Relaxed surfaces of YHf3N4 (R-3m)

Miller indices refer to the conventional cell with roughly a = 3.2 Å, c = 32.2 Å. A slab's termination, or an adsorbate's site, needn't be the most stable one. Unless it was free, the lattice is the bulk crystal's, which may come from another functional.

A (01-18) slab with Hf6N8 beyond the crystal's formula (Hf30N40Y8), relaxed in r2SCAN:
78
Lattice="6.4963 0 0 0 13.0576 0 0 0 24.7195" pbc="T T F"
Y 1.624 5.022 7.615
N 0.075 2.989 7.685
N 3.173 2.989 7.685
Hf 1.624 1.593 7.837
Hf 4.872 1.696 7.794
N 3.259 9.908 7.789
N 6.485 9.908 7.789
N 3.254 13.009 7.772
N 6.491 13.009 7.772
N 0.078 6.887 7.883
N 3.171 6.887 7.883
Hf 4.872 8.224 7.934
Hf 4.872 11.45 7.937
Hf 1.624 8.361 7.986
Hf 1.624 11.465 7.964
N 1.624 1.583 9.938
N 4.872 1.604 9.895
Y 3.277 3.42 9.991
Y 6.467 3.42 9.991
N 1.624 5.132 9.979
N 4.872 11.503 10.041
Hf 3.257 0.022 10.096
Hf 6.487 0.022 10.096
Hf 3.28 6.625 10.052
Hf 6.465 6.625 10.052
N 1.624 8.281 10.097
N 4.872 8.263 10.055
Hf 3.266 9.896 10.136
Hf 6.478 9.896 10.136
N 1.624 11.488 10.071
N 4.872 5.163 10.221
N 0.016 6.681 12.298
N 3.232 6.681 12.298
Hf 1.624 11.485 12.32
Hf 4.872 11.476 12.285
N 0.005 13.037 12.329
N 3.243 13.037 12.329
Y 1.624 1.746 12.36
Y 4.872 1.746 12.36
N 0.005 3.511 12.391
N 3.243 3.511 12.391
Hf 1.624 5.063 12.4
Hf 4.872 5.073 12.435
Hf 1.624 8.274 12.36
Hf 4.872 8.274 12.36
N 0.016 9.868 12.421
N 3.232 9.868 12.421
N 4.872 11.385 14.498
Hf 3.257 3.469 14.623
Hf 6.487 3.469 14.623
N 1.624 5.06 14.649
Hf 3.266 6.652 14.584
Hf 6.478 6.652 14.584
N 1.624 8.267 14.622
Y 3.277 0.071 14.729
Y 6.467 0.071 14.729
N 4.872 5.046 14.679
N 4.872 8.286 14.665
Hf 3.28 9.924 14.668
Hf 6.465 9.924 14.668
N 1.624 11.417 14.741
N 1.624 1.908 14.781
N 4.872 1.887 14.825
Hf 1.624 8.188 16.734
Hf 1.624 5.084 16.756
Hf 4.872 5.098 16.782
Hf 4.872 8.325 16.785
N 0.078 9.661 16.836
N 3.171 9.661 16.836
Hf 4.872 1.795 16.926
Hf 1.624 1.898 16.883
N 3.254 3.54 16.947
N 6.491 3.54 16.947
N 3.259 6.64 16.93
N 6.485 6.64 16.93
N 0.075 0.502 17.034
N 3.173 0.502 17.034
Y 1.624 11.526 17.104

A (01-18) slab with HfN4Y beyond the crystal's formula (Hf28N40Y10), relaxed in r2SCAN:
78
Lattice="6.4963 0 0 0 13.0576 0 0 0 24.7195" pbc="T T F"
N 3.265 3.183 7.658
N 6.479 3.183 7.658
Y 1.624 5.004 7.677
Y 4.872 5.018 7.662
N 0.121 0.139 7.844
N 3.127 0.139 7.844
Hf 4.872 1.547 7.821
N 3.259 6.79 7.787
N 6.485 6.79 7.787
Hf 1.624 1.665 7.864
Hf 4.872 8.441 7.934
N 0.116 9.805 7.891
N 3.132 9.805 7.891
Hf 1.624 11.48 7.917
Hf 1.624 8.278 7.972
N 4.872 1.567 9.898
N 1.624 1.603 9.958
N 1.624 5.146 10.047
N 4.872 5.125 10.005
N 1.624 11.495 10.026
Hf 3.293 13.032 10.036
Hf 6.452 13.032 10.036
Y 3.257 3.397 10.052
Y 6.487 3.397 10.052
Hf 3.268 6.653 10.073
Hf 6.477 6.653 10.073
N 1.624 8.292 10.084
N 4.872 8.298 10.057
Hf 3.303 9.955 10.085
Hf 6.442 9.955 10.085
N 4.872 11.491 10.185
Hf 4.872 5.08 12.281
N 0.016 6.688 12.345
N 3.232 6.688 12.345
Hf 1.624 11.481 12.32
N 0.008 13.042 12.281
N 3.24 13.042 12.281
Y 1.624 1.746 12.36
Y 4.872 1.746 12.36
N 0.008 3.507 12.439
N 3.24 3.507 12.439
Hf 1.624 5.067 12.399
Hf 1.624 8.274 12.36
Hf 4.872 8.274 12.36
N 0.016 9.861 12.375
N 3.232 9.861 12.375
Hf 4.872 11.468 12.438
N 4.872 5.058 14.534
Hf 3.303 6.593 14.634
Hf 6.442 6.593 14.634
N 1.624 8.256 14.636
Hf 3.268 9.895 14.647
Hf 6.477 9.895 14.647
Y 3.257 0.094 14.668
Y 6.487 0.094 14.668
Hf 3.293 3.517 14.683
Hf 6.452 3.517 14.683
N 1.624 5.054 14.693
N 4.872 8.25 14.662
N 1.624 11.403 14.672
N 4.872 11.423 14.715
N 1.624 1.888 14.762
N 4.872 1.924 14.822
Hf 1.624 8.271 16.748
Hf 1.624 5.068 16.802
N 0.116 6.744 16.828
N 3.132 6.744 16.828
Hf 4.872 8.108 16.785
Hf 1.624 1.826 16.856
Hf 4.872 1.944 16.898
N 0.121 3.352 16.876
N 3.127 3.352 16.876
N 3.259 9.759 16.932
N 6.485 9.759 16.932
Y 1.624 11.544 17.042
N 3.265 0.308 17.061
N 6.479 0.308 17.061
Y 4.872 11.531 17.057

A (01-18) slab with HfY beyond the crystal's formula (Hf28N36Y10), relaxed in r2SCAN:
74
Lattice="3.2482 0 0 0 26.1151 0 0 0 26.8124" pbc="T T F"
Y 0 6.871 7.511
N 1.624 8.475 7.72
N 1.624 11.536 7.694
Hf 0 9.99 7.939
Hf 0 12.973 7.877
Y 1.624 4.838 9.793
N 0 16.337 9.844
Y 1.624 18.129 9.84
N 0 3.054 9.911
N 0 6.717 9.926
Hf 1.624 14.862 9.899
N 0 19.915 9.947
Hf 1.624 8.231 9.996
N 0 9.886 10.046
Hf 1.624 11.547 10.046
N 0 13.157 9.993
N 0 22.989 10.006
N 0 26.092 10.007
Hf 1.624 1.573 10.09
Hf 1.624 21.411 10.112
Hf 1.624 24.55 10.186
N 1.624 14.661 12.115
N 1.624 18.211 12.15
N 1.624 1.581 12.167
Hf 0 6.645 12.185
Hf 0 9.906 12.244
Hf 0 13.109 12.189
Y 0 16.451 12.239
N 1.624 21.348 12.157
Y 0 3.377 12.286
N 1.624 5.125 12.268
N 1.624 8.277 12.294
N 1.624 11.496 12.339
Hf 0 19.724 12.29
N 1.624 24.551 12.264
Hf 0 0.027 12.372
Hf 0 22.948 12.377
Hf 1.624 18.138 14.44
Hf 1.624 21.332 14.435
N 0 6.669 14.473
N 0 9.888 14.518
N 0 13.039 14.545
Y 1.624 14.787 14.526
N 0 19.728 14.549
Hf 1.624 24.556 14.523
Y 1.624 1.713 14.573
Hf 1.624 5.055 14.624
Hf 1.624 8.258 14.569
Hf 1.624 11.52 14.627
N 0 16.584 14.645
N 0 3.503 14.697
N 0 22.931 14.655
N 0 26.069 14.663
Hf 0 19.729 16.626
Hf 0 16.591 16.722
Hf 0 22.869 16.7
N 1.624 5.008 16.82
Hf 0 6.617 16.766
N 1.624 8.279 16.767
Hf 0 9.934 16.816
N 1.624 18.187 16.805
N 1.624 21.29 16.807
Hf 0 3.303 16.913
N 1.624 11.448 16.887
N 1.624 15.11 16.901
N 1.624 24.364 16.865
Y 0 0.036 16.972
N 1.624 1.828 16.968
Y 0 13.327 17.019
Hf 1.624 5.191 18.935
Hf 1.624 8.174 18.874
N 0 6.629 19.119
N 0 9.69 19.092
Y 1.624 11.293 19.302

A (01-18) slab with Hf3N2Y beyond the crystal's formula (Hf30N38Y10), relaxed in r2SCAN:
78
Lattice="6.4963 0 0 0 13.0576 0 0 0 24.7195" pbc="T T F"
N 0 3.146 7.643
N 3.248 0.025 7.742
N 3.248 3.15 7.652
Y 1.631 5.009 7.671
Y 4.866 5.009 7.671
N 3.248 6.814 7.734
N 0 9.911 7.737
N 0 0.014 7.774
Hf 1.633 1.626 7.842
Hf 4.863 1.626 7.842
N 0 6.799 7.787
Hf 1.576 8.299 7.931
Hf 4.92 8.299 7.931
Hf 1.573 11.508 7.928
Hf 4.923 11.508 7.928
N 1.625 1.597 9.941
N 4.871 1.597 9.941
Y 0 3.398 10.045
Y 3.248 3.4 10.046
Hf 3.248 6.69 10.037
Hf 0 0.01 10.081
N 1.625 5.14 10.064
N 4.872 5.14 10.064
Hf 0 6.682 10.053
N 1.618 8.273 10.108
N 4.879 8.273 10.108
Hf 0 9.887 10.09
Hf 3.248 9.889 10.093
N 1.613 11.497 10.101
N 4.883 11.497 10.101
Hf 3.248 13.055 10.066
N 0 6.669 12.34
N 3.248 6.67 12.324
Hf 1.627 11.473 12.339
Hf 4.87 11.473 12.339
N 0 13.028 12.31
N 3.248 13.028 12.299
Y 1.624 1.746 12.36
Y 4.872 1.746 12.36
N 0 3.52 12.421
N 3.248 3.521 12.41
Hf 1.621 5.076 12.381
Hf 4.875 5.076 12.381
Hf 1.624 8.274 12.36
Hf 4.872 8.274 12.36
N 0 9.879 12.396
N 3.248 9.879 12.38
Hf 3.248 3.481 14.639
N 1.635 5.052 14.618
N 4.861 5.052 14.618
Hf 0 6.66 14.627
Hf 3.248 6.662 14.629
N 1.631 8.276 14.611
N 4.866 8.276 14.611
Y 0 0.091 14.673
Y 3.248 0.093 14.675
Hf 0 3.494 14.653
Hf 0 9.858 14.683
Hf 3.248 9.867 14.666
N 1.623 11.408 14.656
N 4.873 11.408 14.656
N 1.623 1.894 14.779
N 4.873 1.894 14.779
Hf 1.675 5.041 16.791
Hf 4.821 5.041 16.791
Hf 1.672 8.25 16.788
Hf 4.824 8.25 16.788
Hf 1.615 1.865 16.877
Hf 4.881 1.865 16.877
N 3.248 3.477 16.945
N 3.248 9.749 16.933
N 0 3.466 16.977
N 3.248 6.638 16.982
N 0 9.734 16.986
Y 1.618 11.54 17.048
Y 4.879 11.54 17.048
N 0 0.341 17.067
N 3.248 0.345 17.076
